Relaxed point defects in YZrGe2 (Pmn21)

Each is one defect in a periodic cell, named by the atoms that it adds and removes. Nearby atoms may have rearranged, and its site needn't be the most stable one. Unless it was free, the lattice is the bulk crystal's, which may come from another functional.

One Y vacancy (Ge24Y11Zr12), relaxed in r2SCAN+rVV10:
47
Lattice="0 7.5232 -5.5541 0 15.0465 0 11.7559 0 0" pbc="T T T"
Y 0 6.974 -4.885
Y 3.909 6.974 -4.866
Y 7.847 6.974 -4.866
Y 3.922 14.506 -4.864
Y 7.834 14.506 -4.864
Ge 1.893 16.666 -4.777
Ge 9.863 16.666 -4.777
Ge 1.961 9.153 -4.734
Ge 5.878 9.17 -4.718
Ge 9.795 9.153 -4.734
Ge 5.878 16.701 -4.72
Ge 1.877 12.802 -3.67
Ge 9.878 12.802 -3.67
Ge 1.939 5.229 -3.63
Ge 5.878 5.215 -3.63
Ge 9.817 5.229 -3.63
Ge 5.878 12.735 -3.632
Zr 0 10.759 -3.484
Zr 3.901 10.795 -3.482
Zr 7.855 10.795 -3.482
Zr 3.899 18.332 -3.486
Zr 7.857 18.332 -3.486
Zr 0 18.352 -3.485
Y 1.936 8.053 -2.059
Y 5.878 8.067 -2.081
Y 9.82 8.053 -2.059
Y 1.938 15.58 -2.143
Y 5.878 15.583 -2.084
Y 9.818 15.58 -2.143
Ge 0 13.398 -2
Ge 3.898 13.398 -1.968
Ge 7.858 13.398 -1.968
Ge 0 5.895 -1.857
Ge 3.896 5.882 -1.935
Ge 7.86 5.882 -1.935
Ge 0 2.3 -0.864
Ge 3.913 2.293 -0.866
Ge 7.843 2.293 -0.866
Ge 0 9.839 -0.846
Ge 3.901 9.834 -0.839
Ge 7.855 9.834 -0.839
Zr 1.949 4.243 -0.711
Zr 5.878 4.25 -0.715
Zr 9.807 4.243 -0.711
Zr 1.943 11.787 -0.721
Zr 5.878 11.781 -0.715
Zr 9.812 11.787 -0.721

One Zr vacancy (Ge24Y12Zr11), relaxed in r2SCAN+rVV10:
47
Lattice="0 7.5232 -5.5541 0 15.0465 0 11.7559 0 0" pbc="T T T"
Y 0 6.966 -4.877
Y 3.905 6.97 -4.882
Y 7.851 6.97 -4.882
Y 0 14.5 -4.861
Y 3.903 14.504 -4.865
Y 7.853 14.504 -4.865
Ge 1.927 9.247 -4.754
Ge 9.829 9.247 -4.754
Ge 5.878 16.707 -4.758
Ge 5.878 9.152 -4.732
Ge 1.938 16.685 -4.71
Ge 9.818 16.685 -4.71
Ge 1.953 5.226 -3.62
Ge 5.878 5.217 -3.641
Ge 9.803 5.226 -3.62
Ge 1.901 12.66 -3.568
Ge 9.855 12.66 -3.568
Ge 5.878 12.766 -3.642
Zr 3.916 10.809 -3.504
Zr 7.84 10.809 -3.504
Zr 0 18.316 -3.458
Zr 3.905 18.319 -3.489
Zr 7.851 18.319 -3.489
Y 1.958 8.082 -2.097
Y 5.878 8.071 -2.078
Y 9.798 8.082 -2.097
Y 1.936 15.59 -2.078
Y 5.878 15.597 -2.108
Y 9.82 15.59 -2.078
Ge 3.923 5.882 -1.952
Ge 7.833 5.882 -1.952
Ge 0 13.368 -1.954
Ge 3.897 13.403 -1.988
Ge 7.859 13.403 -1.988
Ge 0 5.889 -1.944
Ge 3.906 9.839 -0.881
Ge 7.85 9.839 -0.881
Ge 0 2.319 -0.82
Ge 3.919 2.277 -0.847
Ge 7.837 2.277 -0.847
Ge 0 9.835 -0.832
Zr 5.878 4.247 -0.7
Zr 1.983 4.264 -0.715
Zr 9.773 4.264 -0.715
Zr 1.947 11.783 -0.674
Zr 5.878 11.779 -0.728
Zr 9.809 11.783 -0.674

One Ge vacancy (Ge23Y12Zr12, net moment 0.5 μB), relaxed in r2SCAN+rVV10:
47
Lattice="0 7.5232 -5.5541 0 15.0465 0 11.7559 0 0" pbc="T T T"
Y 0 6.976 -4.904
Y 3.905 6.979 -4.875
Y 7.851 6.979 -4.875
Y 3.907 14.485 -4.867
Y 7.848 14.485 -4.867
Y 0 14.472 -4.826
Ge 1.956 9.172 -4.725
Ge 5.878 9.163 -4.748
Ge 9.8 9.172 -4.725
Ge 1.952 16.686 -4.739
Ge 5.878 16.681 -4.749
Ge 9.804 16.686 -4.739
Ge 5.878 5.212 -3.651
Ge 5.878 12.741 -3.652
Ge 1.947 5.215 -3.631
Ge 9.809 5.215 -3.631
Zr 0 10.82 -3.482
Zr 3.922 10.807 -3.509
Zr 7.834 10.807 -3.509
Ge 1.931 12.763 -3.53
Ge 9.825 12.763 -3.53
Zr 0 18.302 -3.501
Zr 3.913 18.321 -3.515
Zr 7.843 18.321 -3.515
Y 1.945 8.063 -2.082
Y 5.878 8.063 -2.096
Y 9.811 8.063 -2.082
Y 1.993 15.595 -2.084
Y 5.878 15.589 -2.1
Y 9.763 15.595 -2.084
Ge 3.914 5.877 -1.96
Ge 7.842 5.877 -1.96
Ge 3.918 13.403 -1.969
Ge 7.838 13.403 -1.969
Ge 0 5.876 -1.937
Ge 0 2.29 -0.868
Ge 3.921 2.313 -0.87
Ge 7.835 2.313 -0.87
Ge 3.914 9.828 -0.875
Ge 7.842 9.828 -0.875
Ge 0 9.895 -0.876
Zr 5.878 4.248 -0.727
Zr 1.965 4.256 -0.688
Zr 9.791 4.256 -0.688
Zr 2.012 11.777 -0.71
Zr 5.878 11.77 -0.73
Zr 9.744 11.777 -0.71
